Relaxed structures: Si0.90625Sn0.09375/Si on Ge(001)

Each layer is strained to the substrate's lattice, and an alloy is one quasirandom cell.

A superlattice of the two layers (Si93Sn3), relaxed in r2SCAN:
96
Lattice="7.9903 0 0 0 7.9903 0 0 0 32.1154" pbc="T T T"
Si 7.975 0 0.713
Si 4.002 3.992 0.723
Si 7.985 3.988 0.732
Si 4.011 7.987 0.703
Si 2.004 0.002 1.99
Si 2.004 3.986 2.041
Si 5.988 3.993 2.07
Si 5.988 7.984 2.066
Si 2.01 1.963 3.342
Si 2 6.018 3.313
Si 5.982 1.993 3.397
Si 5.99 5.988 3.409
Si 0.028 1.971 4.667
Si 3.969 1.972 4.724
Si 0.052 6.006 4.679
Si 3.941 6.005 4.689
Si 0.14 3.977 5.935
Si 0.029 0.004 6.034
Si 3.85 4.005 5.987
Si 3.971 7.963 6.082
Sn 6.013 4.079 7.34
Si 6.02 7.91 7.339
Si 1.975 0.014 7.442
Si 1.969 3.974 7.433
Si 1.883 5.993 8.725
Si 1.988 1.992 8.842
Si 6.125 6.12 8.826
Sn 5.985 1.888 8.949
Si 0.037 6.024 10.216
Sn 3.976 6.018 10.215
Si 0.139 1.987 10.326
Si 3.844 1.981 10.338
Si 0.027 4.019 11.585
Si 0.057 7.983 11.628
Si 3.942 0.096 11.732
Si 3.968 3.907 11.686
Si 6.014 0.026 12.943
Si 6.013 3.976 12.935
Si 1.977 4.007 12.99
Si 1.976 7.987 13.043
Si 1.968 2.012 14.326
Si 6.023 2.003 14.296
Si 1.995 5.986 14.332
Si 5.993 5.994 14.256
Si 4.002 2.006 15.606
Si 4.01 5.991 15.617
Si 7.974 5.99 15.623
Si 7.983 2.006 15.657
Si 4.002 0.005 16.935
Si 4.005 3.996 16.944
Si 7.979 4.005 16.964
Si 7.983 7.987 16.955
Si 5.988 0.002 18.277
Si 2.001 4.001 18.267
Si 5.988 3.998 18.286
Si 2.001 7.988 18.264
Si 1.999 1.999 19.588
Si 5.991 1.998 19.602
Si 2.002 5.995 19.595
Si 5.987 5.996 19.603
Si 0.002 1.998 20.918
Si 3.992 1.998 20.921
Si 0.001 5.995 20.918
Si 3.993 5.995 20.926
Si 0.001 0.001 22.243
Si 3.993 0.002 22.247
Si 0.001 3.996 22.242
Si 3.994 3.995 22.246
Si 1.997 0 23.568
Si 5.993 0.001 23.567
Si 1.997 3.995 23.568
Si 5.993 3.994 23.567
Si 1.997 1.997 24.892
Si 5.993 1.997 24.893
Si 1.997 5.993 24.89
Si 5.993 5.993 24.891
Si 0.001 1.996 26.216
Si 3.994 1.996 26.216
Si 0.002 5.992 26.214
Si 3.994 5.992 26.215
Si 0.003 3.994 27.536
Si 3.993 3.994 27.537
Si 0.002 7.989 27.54
Si 3.994 7.988 27.541
Si 1.997 3.993 28.866
Si 5.994 3.994 28.853
Si 1.997 7.988 28.869
Si 5.994 7.987 28.861
Si 1.997 1.996 30.194
Si 5.994 2 30.176
Si 1.996 5.989 30.193
Si 5.995 5.985 30.18
Si 4.006 1.998 31.506
Si 7.98 1.998 31.51
Si 4.003 5.985 31.506
Si 7.984 5.986 31.516
